Relaxed surfaces of ScLuSb2 (I41/amd)

Miller indices refer to the conventional cell with roughly a = 6.0 Å, c = 11.9 Å. A slab's termination, or an adsorbate's site, needn't be the most stable one. Unless it was free, the lattice is the bulk crystal's, which may come from another functional.

A (001) slab (4 Lu, 8 Sb and 4 Sc atoms), relaxed in r2SCAN:
16
Lattice="5.99 0 0 0 5.99 0 0 0 24.28" pbc="T T F"
Sb 0 2.995 7.483
Sb 2.995 0 7.569
Lu 0 0 7.808
Sc 2.995 2.995 7.819
Sc 2.995 0 10.572
Lu 0 2.995 10.571
Sb 2.995 2.995 10.667
Sb 0 0 10.755
Sb 2.995 0 13.525
Sb 0 2.995 13.613
Sc 0 0 13.708
Lu 2.995 2.995 13.709
Lu 2.995 0 16.472
Sc 0 2.995 16.461
Sb 0 0 16.711
Sb 2.995 2.995 16.797

A (001) slab with H added as an adsorbate (1 H, 8 Lu, 16 Sb and 8 Sc atoms), relaxed in r2SCAN with the first 16 atoms held:
33
Lattice="5.99 5.99 0 -5.99 5.99 0 0 0 24.28" pbc="T T F"
Sb 0 2.995 6.233
Sb 0 8.985 6.233
Sb -2.995 5.99 6.319
Sb 2.995 5.99 6.319
Lu 0 0 6.558
Sc -2.995 2.995 6.569
Sc 2.995 2.995 6.569
Lu 0 5.99 6.558
Lu 0 2.995 9.321
Sc -2.995 5.99 9.322
Sc 2.995 5.99 9.322
Lu 0 8.985 9.321
Sb -2.995 2.995 9.417
Sb 2.995 2.995 9.417
Sb 0 0 9.505
Sb 0 5.99 9.505
Sb -2.985 6 12.275
Sb 3.01 6.001 12.286
Sb -0.014 2.978 12.368
Lu 2.981 3.004 12.444
Sc 0.011 5.976 12.442
Sb -0.015 8.97 12.36
Lu 2.977 9 12.443
Sc 0.018 11.96 12.423
Sc -0.051 2.966 15.206
Lu 3.052 6.046 15.211
Lu -2.891 6.064 15.209
Sc -0.09 8.867 15.203
Sb 2.953 3.037 15.539
Sb 0.058 5.941 15.47
Sb 2.899 9.07 15.543
Sb 0.127 11.844 15.461
H -1.245 1.343 15.816

A (001) slab with H added as an adsorbate (1 H, 8 Lu, 16 Sb and 8 Sc atoms), relaxed in r2SCAN with the first 16 atoms held:
33
Lattice="5.99 5.99 0 -5.99 5.99 0 0 0 24.28" pbc="T T F"
Sb 0 2.995 6.233
Sb 0 8.985 6.233
Sb -2.995 5.99 6.319
Sb 2.995 5.99 6.319
Lu 0 0 6.558
Sc -2.995 2.995 6.569
Sc 2.995 2.995 6.569
Lu 0 5.99 6.558
Lu 0 2.995 9.321
Sc -2.995 5.99 9.322
Sc 2.995 5.99 9.322
Lu 0 8.985 9.321
Sb -2.995 2.995 9.417
Sb 2.995 2.995 9.417
Sb 0 0 9.505
Sb 0 5.99 9.505
Sb -2.998 5.988 12.268
Sb 3.026 5.988 12.334
Sb -0.023 8.982 12.349
Sb -0.023 2.992 12.351
Sc -5.945 5.986 12.385
Sc -0.003 5.988 12.436
Lu 2.97 3 12.451
Lu 2.971 8.977 12.452
Sc -0.093 3.083 15.171
Lu -3.049 5.986 15.184
Sc -0.096 8.906 15.166
Lu 2.83 5.985 15.267
Sb -0.099 5.994 15.493
Sb 5.868 6.006 15.451
Sb 2.902 2.987 15.559
Sb 2.902 8.987 15.555
H -4.814 5.927 16.643

A (001) slab with H added as an adsorbate (1 H, 8 Lu, 16 Sb and 8 Sc atoms), relaxed in r2SCAN with the first 16 atoms held:
33
Lattice="5.99 5.99 0 -5.99 5.99 0 0 0 24.28" pbc="T T F"
Sb 0 2.995 6.233
Sb 0 8.985 6.233
Sb -2.995 5.99 6.319
Sb 2.995 5.99 6.319
Lu 0 0 6.558
Sc -2.995 2.995 6.569
Sc 2.995 2.995 6.569
Lu 0 5.99 6.558
Lu 0 2.995 9.321
Sc -2.995 5.99 9.322
Sc 2.995 5.99 9.322
Lu 0 8.985 9.321
Sb -2.995 2.995 9.417
Sb 2.995 2.995 9.417
Sb 0 0 9.505
Sb 0 5.99 9.505
Sb -2.997 5.967 12.268
Sb 2.997 5.967 12.268
Sc 0 0.049 12.395
Sb 0 2.997 12.353
Sc 0 5.99 12.439
Sb 0 9.013 12.409
Lu -2.99 8.959 12.451
Lu 2.99 8.959 12.451
Sc 0 2.977 15.186
Lu -2.939 5.898 15.175
Lu 2.939 5.898 15.175
Sc 0 8.785 15.257
Sb 0 11.858 15.445
Sb 0 5.902 15.491
Sb -2.997 8.894 15.555
Sb 2.997 8.894 15.555
H 0 1.264 16.551

A (001) slab with H added as an adsorbate (1 H, 8 Lu, 16 Sb and 8 Sc atoms), relaxed in r2SCAN with the first 16 atoms held:
33
Lattice="5.99 5.99 0 -5.99 5.99 0 0 0 24.28" pbc="T T F"
Sb 0 2.995 6.233
Sb 0 8.985 6.233
Sb -2.995 5.99 6.319
Sb 2.995 5.99 6.319
Lu 0 0 6.558
Sc -2.995 2.995 6.569
Sc 2.995 2.995 6.569
Lu 0 5.99 6.558
Lu 0 2.995 9.321
Sc -2.995 5.99 9.322
Sc 2.995 5.99 9.322
Lu 0 8.985 9.321
Sb -2.995 2.995 9.417
Sb 2.995 2.995 9.417
Sb 0 0 9.505
Sb 0 5.99 9.505
Sb -2.995 5.99 12.276
Sb 2.995 5.99 12.276
Sb 0 8.985 12.33
Sb 0 2.995 12.377
Sc 0 0.02 12.471
Lu -2.983 2.995 12.473
Lu 2.983 2.995 12.473
Sc 0 5.97 12.471
Lu -2.995 5.99 15.246
Lu 2.995 5.99 15.246
Sc 0 8.985 15.191
Sb 0 6.032 15.445
Sb 0 11.938 15.445
Sc 0 2.995 15.47
Sb -2.946 8.985 15.532
Sb 2.946 8.985 15.532
H 0 2.995 17.278

A (001) slab with CO added as an adsorbate (1 C, 8 Lu, 1 O, 16 Sb and 8 Sc atoms), relaxed in r2SCAN with the first 16 atoms held:
34
Lattice="5.99 5.99 0 -5.99 5.99 0 0 0 24.28" pbc="T T F"
Sb 0 2.995 6.233
Sb 0 8.985 6.233
Sb -2.995 5.99 6.319
Sb 2.995 5.99 6.319
Lu 0 0 6.558
Sc -2.995 2.995 6.569
Sc 2.995 2.995 6.569
Lu 0 5.99 6.558
Lu 0 2.995 9.321
Sc -2.995 5.99 9.322
Sc 2.995 5.99 9.322
Lu 0 8.985 9.321
Sb -2.995 2.995 9.417
Sb 2.995 2.995 9.417
Sb 0 0 9.505
Sb 0 5.99 9.505
Sb -0.001 2.993 12.338
Sb -2.996 5.988 12.275
Sb 2.994 5.988 12.275
Sb 0 8.983 12.368
Sc -0.001 0.007 12.458
Lu -2.99 2.993 12.458
Lu 2.989 2.993 12.458
Sc -0.001 5.979 12.458
Sc 0.001 2.991 15.228
Lu -2.997 5.988 15.218
Lu 2.994 5.988 15.218
Sc -0.002 8.984 15.215
Sb -0.002 5.994 15.459
Sb -2.988 8.983 15.549
Sb 2.984 8.983 15.548
Sb -0.002 11.973 15.459
C -0.046 3.021 17.555
O -0.072 3.037 18.686

A (001) slab with CO added as an adsorbate (1 C, 8 Lu, 1 O, 16 Sb and 8 Sc atoms), relaxed in r2SCAN with the first 16 atoms held:
34
Lattice="5.99 5.99 0 -5.99 5.99 0 0 0 24.28" pbc="T T F"
Sb 0 2.995 6.233
Sb 0 8.985 6.233
Sb -2.995 5.99 6.319
Sb 2.995 5.99 6.319
Lu 0 0 6.558
Sc -2.995 2.995 6.569
Sc 2.995 2.995 6.569
Lu 0 5.99 6.558
Lu 0 2.995 9.321
Sc -2.995 5.99 9.322
Sc 2.995 5.99 9.322
Lu 0 8.985 9.321
Sb -2.995 2.995 9.417
Sb 2.995 2.995 9.417
Sb 0 0 9.505
Sb 0 5.99 9.505
Sb -2.995 5.99 12.253
Sb 2.995 5.99 12.279
Sb 0 2.995 12.361
Sb 0 8.985 12.361
Lu -2.995 3.001 12.457
Sc -5.981 5.991 12.456
Sc -0.009 5.991 12.456
Lu -2.995 8.98 12.457
Sc 0 2.996 15.206
Lu -2.995 5.99 15.245
Lu 2.995 5.991 15.222
Sc 0 8.986 15.206
Sb 2.995 3.001 15.549
Sb 0.003 5.991 15.456
Sb 5.987 5.991 15.456
Sb 2.995 8.981 15.549
C -2.995 6.013 17.675
O -2.995 6.025 18.805

A (100) slab (6 Lu, 12 Sb and 6 Sc atoms), relaxed in r2SCAN:
24
Lattice="5.99 0 0 0 11.9431 0 0 0 21.23" pbc="T T F"
Sb 2.995 0.047 7.511
Sb 0 2.938 7.511
Sb 2.995 5.928 7.535
Sb 0 9.001 7.535
Lu 0 5.958 7.705
Lu 2.995 8.971 7.705
Sc 0 0.012 7.767
Sc 2.995 2.974 7.767
Lu 0 2.989 10.615
Sb 2.995 3.028 10.615
Sb 0 6.015 10.615
Sc 2.995 5.974 10.615
Sb 2.995 8.914 10.615
Sc 0 8.955 10.615
Sb 0 11.901 10.615
Lu 2.995 11.94 10.615
Sc 0 0.012 13.463
Sc 2.995 2.974 13.463
Lu 0 5.958 13.525
Lu 2.995 8.971 13.525
Sb 2.995 0.047 13.719
Sb 0 2.938 13.719
Sb 2.995 5.928 13.695
Sb 0 9.001 13.695

A (100) slab with H added as an adsorbate (1 H, 12 Lu, 24 Sb and 12 Sc atoms), relaxed in r2SCAN with the first 32 atoms held:
49
Lattice="-11.9801 0 0 -5.99 -11.9431 0 0 0 21.23" pbc="T T F"
Sb -14.975 -11.896 6.261
Sb -8.985 -11.896 6.261
Sb -11.98 -9.005 6.261
Sb -5.99 -9.005 6.261
Sb -14.975 -6.015 6.285
Sb -8.985 -6.015 6.285
Sb -11.98 -2.942 6.285
Sb -5.99 -2.942 6.285
Sc -11.98 -11.932 6.517
Sc -5.99 -11.932 6.517
Sc -14.975 -8.969 6.517
Sc -8.985 -8.969 6.517
Lu -11.98 -5.985 6.455
Lu -5.99 -5.985 6.455
Lu -8.985 -2.973 6.455
Lu -2.995 -2.973 6.455
Lu -11.98 -8.954 9.365
Lu -5.99 -8.954 9.365
Sb -14.975 -8.915 9.365
Sb -8.985 -8.915 9.365
Sc -8.985 -5.969 9.365
Sc -2.995 -5.969 9.365
Sb -11.98 -5.928 9.365
Sb -5.99 -5.928 9.365
Sc -11.98 -2.988 9.365
Sb -8.985 -3.029 9.365
Sc -5.99 -2.988 9.365
Sb -2.995 -3.029 9.365
Sb -11.98 -0.043 9.365
Lu -8.985 -0.003 9.365
Sb -5.99 -0.043 9.365
Lu -2.995 -0.003 9.365
Sc -17.946 -11.941 12.189
Sc -14.955 -8.954 12.202
Sc -8.929 -8.839 12.205
Sc -6.136 -0.04 12.206
Lu -11.981 -6.013 12.269
Lu -5.982 -5.991 12.27
Lu -8.977 -2.955 12.267
Lu -2.994 -2.989 12.255
Sb -15.019 -11.886 12.492
Sb -9.125 -11.778 12.478
Sb -11.947 -9.037 12.478
Sb -5.973 -9.01 12.487
Sb -14.969 -6.013 12.464
Sb -8.981 -5.969 12.474
Sb -11.971 -2.964 12.456
Sb -5.987 -2.958 12.47
H -1.848 -1.035 13.02

A (100) slab with H added as an adsorbate (1 H, 12 Lu, 24 Sb and 12 Sc atoms), relaxed in r2SCAN with the first 32 atoms held:
49
Lattice="-11.9801 0 0 -5.99 -11.9431 0 0 0 21.23" pbc="T T F"
Sb -14.975 -11.896 6.261
Sb -8.985 -11.896 6.261
Sb -11.98 -9.005 6.261
Sb -5.99 -9.005 6.261
Sb -14.975 -6.015 6.285
Sb -8.985 -6.015 6.285
Sb -11.98 -2.942 6.285
Sb -5.99 -2.942 6.285
Sc -11.98 -11.932 6.517
Sc -5.99 -11.932 6.517
Sc -14.975 -8.969 6.517
Sc -8.985 -8.969 6.517
Lu -11.98 -5.985 6.455
Lu -5.99 -5.985 6.455
Lu -8.985 -2.973 6.455
Lu -2.995 -2.973 6.455
Lu -11.98 -8.954 9.365
Lu -5.99 -8.954 9.365
Sb -14.975 -8.915 9.365
Sb -8.985 -8.915 9.365
Sc -8.985 -5.969 9.365
Sc -2.995 -5.969 9.365
Sb -11.98 -5.928 9.365
Sb -5.99 -5.928 9.365
Sc -11.98 -2.988 9.365
Sb -8.985 -3.029 9.365
Sc -5.99 -2.988 9.365
Sb -2.995 -3.029 9.365
Sb -11.98 -0.043 9.365
Lu -8.985 -0.003 9.365
Sb -5.99 -0.043 9.365
Lu -2.995 -0.003 9.365
Sc -17.838 -11.887 12.205
Sc -12.003 -11.932 12.189
Sc -14.994 -8.988 12.204
Sc -8.98 -8.933 12.189
Lu -11.978 -5.957 12.269
Lu -5.996 -5.976 12.269
Lu -3.039 -3.093 12.27
Lu -9.007 -2.983 12.267
Sb -14.937 -11.906 12.492
Sb -11.993 -8.984 12.477
Sb -5.997 -8.988 12.485
Sb -14.977 -6.062 12.476
Sb -8.99 -6.011 12.465
Sb -12.013 -2.91 12.458
Sb -6.012 -2.937 12.467
Sb -2.871 -0.064 12.483
H -10.144 -10.759 12.944

A (100) slab with H added as an adsorbate (1 H, 12 Lu, 24 Sb and 12 Sc atoms), relaxed in r2SCAN with the first 32 atoms held:
49
Lattice="-11.9801 0 0 -5.99 -11.9431 0 0 0 21.23" pbc="T T F"
Sb -14.975 -11.896 6.261
Sb -8.985 -11.896 6.261
Sb -11.98 -9.005 6.261
Sb -5.99 -9.005 6.261
Sb -14.975 -6.015 6.285
Sb -8.985 -6.015 6.285
Sb -11.98 -2.942 6.285
Sb -5.99 -2.942 6.285
Sc -11.98 -11.932 6.517
Sc -5.99 -11.932 6.517
Sc -14.975 -8.969 6.517
Sc -8.985 -8.969 6.517
Lu -11.98 -5.985 6.455
Lu -5.99 -5.985 6.455
Lu -8.985 -2.973 6.455
Lu -2.995 -2.973 6.455
Lu -11.98 -8.954 9.365
Lu -5.99 -8.954 9.365
Sb -14.975 -8.915 9.365
Sb -8.985 -8.915 9.365
Sc -8.985 -5.969 9.365
Sc -2.995 -5.969 9.365
Sb -11.98 -5.928 9.365
Sb -5.99 -5.928 9.365
Sc -11.98 -2.988 9.365
Sb -8.985 -3.029 9.365
Sc -5.99 -2.988 9.365
Sb -2.995 -3.029 9.365
Sb -11.98 -0.043 9.365
Lu -8.985 -0.003 9.365
Sb -5.99 -0.043 9.365
Lu -2.995 -0.003 9.365
Sc -17.95 -11.923 12.203
Sc -11.922 -11.797 12.207
Sc -14.976 -8.993 12.204
Sc -8.974 -8.972 12.204
Lu -11.973 -5.953 12.268
Lu -5.985 -6.016 12.257
Lu -9.112 -3.015 12.268
Lu -3.02 -2.976 12.254
Sb -14.966 -6.034 12.449
Sb -6.115 -2.825 12.431
Sb -14.937 -11.927 12.478
Sb -8.967 -11.897 12.485
Sb -11.973 -8.95 12.49
Sb -5.98 -9.01 12.484
Sb -8.975 -6.024 12.471
Sb -12.04 -2.928 12.48
H -4.913 -4.081 13.08

A (100) slab with H added as an adsorbate (1 H, 12 Lu, 24 Sb and 12 Sc atoms), relaxed in r2SCAN with the first 32 atoms held:
49
Lattice="-11.9801 0 0 -5.99 -11.9431 0 0 0 21.23" pbc="T T F"
Sb -14.975 -11.896 6.261
Sb -8.985 -11.896 6.261
Sb -11.98 -9.005 6.261
Sb -5.99 -9.005 6.261
Sb -14.975 -6.015 6.285
Sb -8.985 -6.015 6.285
Sb -11.98 -2.942 6.285
Sb -5.99 -2.942 6.285
Sc -11.98 -11.932 6.517
Sc -5.99 -11.932 6.517
Sc -14.975 -8.969 6.517
Sc -8.985 -8.969 6.517
Lu -11.98 -5.985 6.455
Lu -5.99 -5.985 6.455
Lu -8.985 -2.973 6.455
Lu -2.995 -2.973 6.455
Lu -11.98 -8.954 9.365
Lu -5.99 -8.954 9.365
Sb -14.975 -8.915 9.365
Sb -8.985 -8.915 9.365
Sc -8.985 -5.969 9.365
Sc -2.995 -5.969 9.365
Sb -11.98 -5.928 9.365
Sb -5.99 -5.928 9.365
Sc -11.98 -2.988 9.365
Sb -8.985 -3.029 9.365
Sc -5.99 -2.988 9.365
Sb -2.995 -3.029 9.365
Sb -11.98 -0.043 9.365
Lu -8.985 -0.003 9.365
Sb -5.99 -0.043 9.365
Lu -2.995 -0.003 9.365
Sc -14.882 -9.015 12.186
Sc -9.078 -9.015 12.186
Sc -11.98 -0.154 12.231
Sc -5.99 -0.026 12.205
Lu -11.98 -6.021 12.27
Lu -5.99 -5.945 12.257
Lu -8.979 -3.014 12.268
Lu -3.001 -3.014 12.268
Sb -14.98 -11.934 12.478
Sb -8.98 -11.934 12.478
Sb -5.99 -9.085 12.49
Sb -11.98 -9.039 12.488
Sb -14.979 -6.061 12.464
Sb -8.981 -6.061 12.464
Sb -11.98 -3.01 12.477
Sb -5.99 -2.95 12.471
H -5.99 -7.752 13.65

A (100) slab with CO added as an adsorbate (1 C, 12 Lu, 1 O, 24 Sb and 12 Sc atoms), relaxed in r2SCAN with the first 32 atoms held:
50
Lattice="-11.9801 0 0 -5.99 -11.9431 0 0 0 21.23" pbc="T T F"
Sb -14.975 -11.896 6.261
Sb -8.985 -11.896 6.261
Sb -11.98 -9.005 6.261
Sb -5.99 -9.005 6.261
Sb -14.975 -6.015 6.285
Sb -8.985 -6.015 6.285
Sb -11.98 -2.942 6.285
Sb -5.99 -2.942 6.285
Sc -11.98 -11.932 6.517
Sc -5.99 -11.932 6.517
Sc -14.975 -8.969 6.517
Sc -8.985 -8.969 6.517
Lu -11.98 -5.985 6.455
Lu -5.99 -5.985 6.455
Lu -8.985 -2.973 6.455
Lu -2.995 -2.973 6.455
Lu -11.98 -8.954 9.365
Lu -5.99 -8.954 9.365
Sb -14.975 -8.915 9.365
Sb -8.985 -8.915 9.365
Sc -8.985 -5.969 9.365
Sc -2.995 -5.969 9.365
Sb -11.98 -5.928 9.365
Sb -5.99 -5.928 9.365
Sc -11.98 -2.988 9.365
Sb -8.985 -3.029 9.365
Sc -5.99 -2.988 9.365
Sb -2.995 -3.029 9.365
Sb -11.98 -0.043 9.365
Lu -8.985 -0.003 9.365
Sb -5.99 -0.043 9.365
Lu -2.995 -0.003 9.365
Sc -11.981 -11.93 12.217
Sc -5.987 -11.934 12.244
Sc -14.969 -8.963 12.212
Sc -8.991 -8.963 12.211
Lu -11.98 -5.985 12.275
Lu -5.99 -5.979 12.276
Lu -8.983 -2.975 12.275
Lu -2.998 -2.975 12.275
Sb -14.976 -6.014 12.441
Sb -8.985 -6.014 12.442
Sb -5.99 -2.941 12.443
Sb -14.965 -11.893 12.478
Sb -8.995 -11.893 12.477
Sb -11.98 -9.002 12.468
Sb -5.99 -8.992 12.474
Sb -11.98 -2.952 12.453
C -6.03 -11.835 14.565
O -6.053 -11.78 15.695

A (100) slab with CO added as an adsorbate (1 C, 12 Lu, 1 O, 24 Sb and 12 Sc atoms), relaxed in r2SCAN with the first 32 atoms held:
50
Lattice="-11.9801 0 0 -5.99 -11.9431 0 0 0 21.23" pbc="T T F"
Sb -14.975 -11.896 6.261
Sb -8.985 -11.896 6.261
Sb -11.98 -9.005 6.261
Sb -5.99 -9.005 6.261
Sb -14.975 -6.015 6.285
Sb -8.985 -6.015 6.285
Sb -11.98 -2.942 6.285
Sb -5.99 -2.942 6.285
Sc -11.98 -11.932 6.517
Sc -5.99 -11.932 6.517
Sc -14.975 -8.969 6.517
Sc -8.985 -8.969 6.517
Lu -11.98 -5.985 6.455
Lu -5.99 -5.985 6.455
Lu -8.985 -2.973 6.455
Lu -2.995 -2.973 6.455
Lu -11.98 -8.954 9.365
Lu -5.99 -8.954 9.365
Sb -14.975 -8.915 9.365
Sb -8.985 -8.915 9.365
Sc -8.985 -5.969 9.365
Sc -2.995 -5.969 9.365
Sb -11.98 -5.928 9.365
Sb -5.99 -5.928 9.365
Sc -11.98 -2.988 9.365
Sb -8.985 -3.029 9.365
Sc -5.99 -2.988 9.365
Sb -2.995 -3.029 9.365
Sb -11.98 -0.043 9.365
Lu -8.985 -0.003 9.365
Sb -5.99 -0.043 9.365
Lu -2.995 -0.003 9.365
Sc -11.98 -11.928 12.213
Sc -5.99 -11.931 12.214
Sc -14.971 -8.97 12.212
Sc -8.99 -8.97 12.212
Lu -11.98 -5.983 12.277
Lu -5.99 -5.982 12.31
Lu -8.987 -2.969 12.275
Lu -2.993 -2.969 12.275
Sb -11.98 -2.939 12.444
Sb -14.975 -11.894 12.468
Sb -8.985 -11.894 12.468
Sb -11.98 -9.003 12.468
Sb -5.99 -9.01 12.476
Sb -14.969 -6.015 12.455
Sb -8.991 -6.015 12.455
Sb -5.99 -2.932 12.455
C -5.99 -6.046 14.75
O -5.99 -6.081 15.88
